Relaxed surfaces of CsTe4Ni8Cu12 (P4/mmm)

Miller indices refer to the conventional cell with roughly a = 5.0 Å, c = 16.3 Å. A slab's termination, or an adsorbate's site, needn't be the most stable one. Unless it was free, the lattice is the bulk crystal's, which may come from another functional.

A (113) slab (4 Cs, 48 Cu, 32 Ni and 16 Te atoms), relaxed in r2SCAN+rVV10 with the first 56 atoms held:
100
Lattice="7.2745 0 0 3.6372 19.2506 0 0 0 31.7907" pbc="T T F"
Cu 5.455 13.066 12.685
Cu 9.094 13.066 12.685
Ni 3.637 16.897 13.112
Ni 7.274 16.895 13.114
Cu 5.456 10.632 13.218
Cu 9.093 10.632 13.218
Cu 3.637 14.474 13.654
Cu 7.274 14.469 13.651
Ni 1.82 8.204 13.755
Ni 5.454 8.204 13.755
Te 5.456 18.273 14.06
Te 9.093 18.273 14.06
Cs 7.274 2.409 14.183
Cu 3.637 12.035 14.182
Cu 7.274 12.034 14.184
Te 1.819 5.796 14.306
Te 5.456 5.796 14.306
Ni 5.458 15.866 14.611
Ni 9.091 15.866 14.611
Cu 3.637 9.6 14.715
Cu 7.274 9.595 14.712
Cu 5.456 13.437 15.148
Cu 9.093 13.437 15.148
Ni 3.637 7.174 15.252
Ni 7.274 7.172 15.254
Cu 5.457 11.004 15.681
Cu 9.092 11.004 15.681
Ni 3.637 14.834 16.111
Ni 7.274 14.836 16.108
Cu 1.819 8.571 16.215
Cu 5.456 8.571 16.215
Cu 3.637 12.408 16.647
Cu 7.274 12.412 16.65
Ni 1.817 6.142 16.751
Ni 5.458 6.142 16.751
Te 5.456 16.211 17.057
Te 9.093 16.211 17.057
Cs 3.637 0.348 17.179
Cu 3.637 9.972 17.18
Cu 7.274 9.974 17.179
Te 1.819 3.735 17.302
Te 5.456 3.735 17.302
Ni 5.454 13.804 17.608
Ni 9.095 13.804 17.608
Cu 3.637 7.534 17.709
Cu 7.274 7.538 17.712
Cu 5.456 11.375 18.144
Cu 9.093 11.375 18.144
Ni 7.274 5.112 18.248
Ni 3.637 5.111 18.251
Cu 1.82 8.942 18.678
Cu 5.455 8.942 18.678
Ni 3.637 12.774 19.105
Ni 7.274 12.772 19.107
Cu 1.819 6.509 19.211
Cu 5.456 6.509 19.211
Cs 7.274 8.468 7.833
Te 5.415 11.739 7.931
Te 9.134 11.739 7.931
Ni 3.637 11.04 9.466
Ni 7.274 11.335 9.462
Cu 5.399 12.781 10.283
Cu 9.15 12.781 10.283
Ni 5.498 10.373 10.747
Ni 9.051 10.373 10.747
Cs 3.637 4.778 11.242
Te 1.811 7.971 11.188
Te 5.464 7.971 11.188
Cu 7.274 14.093 11.237
Cu 3.637 14.148 11.276
Cu 3.637 11.685 11.755
Cu 7.274 11.693 11.786
Ni 3.637 9.256 12.225
Cu 5.47 15.462 12.211
Cu 9.079 15.462 12.211
Ni 7.274 9.244 12.263
Cu 3.637 10.365 19.648
Cu 7.274 10.364 19.648
Ni 1.82 4.249 19.705
Ni 5.455 4.249 19.705
Cu 3.637 7.897 20.134
Cu 7.274 7.897 20.136
Te 5.456 14.121 20.084
Te 9.093 14.121 20.084
Ni 5.456 11.73 20.648
Ni 9.093 11.73 20.648
Cu 3.637 5.511 20.685
Cu 7.274 5.51 20.68
Cu 1.819 9.272 21.057
Cu 5.456 9.272 21.057
Cu 1.818 6.847 21.643
Cu 5.457 6.847 21.643
Ni 3.637 10.612 22.12
Ni 7.274 10.61 22.12
Cu 3.637 8.183 22.533
Cu 7.274 8.183 22.534
Te 5.456 11.892 23.164
Te 9.093 11.892 23.164
Ni 1.819 9.465 23.376
Ni 5.456 9.465 23.376

A (203) slab (5 Cs, 60 Cu, 40 Ni and 20 Te atoms), relaxed in r2SCAN+rVV10 with the first 50 atoms held:
125
Lattice="5.1438 0 0 0 35.2734 0 0 0 29.0207" pbc="T T F"
Cu 0 10.479 12.402
Cu 2.572 10.48 12.402
Cu 0 28.117 12.402
Cu 2.572 28.11 12.399
Ni 1.285 8.393 12.815
Ni 3.859 8.393 12.815
Ni 1.285 26.028 12.818
Ni 3.859 26.028 12.818
Te 2.572 0.058 13.052
Te 0 17.695 13.052
Te 0 6.327 13.242
Te 2.572 23.964 13.242
Ni 1.285 15.629 13.479
Ni 3.859 15.629 13.479
Ni 1.285 33.267 13.476
Ni 3.859 33.267 13.476
Cu 0 13.543 13.892
Cu 2.572 13.542 13.892
Cu 0 31.178 13.892
Cu 2.572 31.185 13.895
Cs 0 2.63 14.303
Cu 1.287 11.448 14.304
Cu 3.857 11.448 14.304
Cu 1.287 29.085 14.303
Cu 3.857 29.085 14.303
Cu 2.572 9.348 14.712
Cu 0 9.355 14.715
Cu 0 26.99 14.714
Cu 2.572 26.992 14.715
Ni 1.285 7.266 15.13
Ni 3.859 7.266 15.13
Ni 1.285 24.904 15.128
Ni 3.859 24.904 15.128
Te 2.572 16.57 15.365
Te 0 34.206 15.365
Te 2.572 5.202 15.555
Te 0 22.838 15.555
Ni 1.285 14.505 15.789
Ni 3.859 14.505 15.789
Ni 1.285 32.141 15.791
Ni 3.859 32.141 15.791
Cu 0 12.416 16.204
Cu 2.572 12.423 16.208
Cu 0 30.055 16.205
Cu 2.572 30.053 16.204
Cu 1.287 10.323 16.615
Cu 3.857 10.323 16.615
Cs 0 19.141 16.616
Cu 1.287 27.959 16.617
Cu 3.857 27.959 16.617
Cs 0 2.037 6.586
Te 2.572 34.429 7.002
Te 0 10.421 8.069
Ni 1.38 12.438 8.115
Ni 3.764 12.438 8.115
Ni 1.306 0.042 8.897
Ni 3.838 0.042 8.897
Te 2.572 16.953 9.065
Cu 2.572 33.235 9.313
Cu 1.299 14.683 9.42
Cu 3.844 14.683 9.42
Cu 0 33.302 9.357
Cu 1.271 31.217 9.747
Cu 3.873 31.217 9.747
Cs 0 19.758 9.877
Cu 0 12.715 10.03
Cu 2.572 12.658 10.084
Cu 0 29.147 10.112
Cu 2.572 29.185 10.107
Ni 1.277 10.587 10.249
Ni 3.867 10.587 10.249
Te 0 1.295 10.535
Ni 1.342 27.176 10.58
Ni 3.802 27.176 10.58
Te 2.572 8.466 10.651
Te 0 25.154 10.787
Ni 1.293 16.633 11.179
Ni 3.851 16.633 11.179
Ni 1.258 34.429 11.193
Ni 3.886 34.429 11.193
Cu 0 14.608 11.602
Cu 2.572 14.597 11.631
Cu 0 32.302 11.597
Cu 2.572 32.315 11.584
Cu 1.285 30.193 12.009
Cu 3.859 30.193 12.009
Cu 1.275 12.527 12.082
Cu 3.869 12.527 12.082
Cu 0 8.213 17.014
Cu 2.572 8.204 17.031
Cu 2.572 25.849 16.992
Cu 0 25.863 16.985
Ni 1.26 6.086 17.419
Ni 3.884 6.086 17.419
Ni 1.319 23.76 17.414
Ni 3.825 23.76 17.414
Te 2.572 33.035 17.708
Te 0 15.347 17.841
Ni 1.34 13.328 18.034
Ni 3.804 13.328 18.034
Te 0 3.944 18.06
Ni 1.281 30.998 18.159
Ni 3.863 30.998 18.159
Cu 2.572 28.904 18.444
Cu 2.572 11.327 18.506
Cu 0 11.361 18.506
Cu 0 28.905 18.453
Cu 1.272 9.291 18.873
Cu 3.872 9.291 18.873
Cu 1.279 26.826 18.872
Cu 3.865 26.826 18.872
Te 2.572 22.375 19.06
Cu 0 24.768 19.243
Cu 0 7.204 19.255
Cu 2.572 7.27 19.3
Cu 2.572 24.86 19.356
Ni 1.305 5.187 19.708
Ni 3.839 5.187 19.708
Te 0 31.605 20.253
Ni 1.356 29.585 20.351
Ni 3.788 29.585 20.351
Cu 0 27.624 20.741
Cu 2.572 27.535 20.755
Te 2.572 6.065 21.604
Cs 0 3.144 21.993
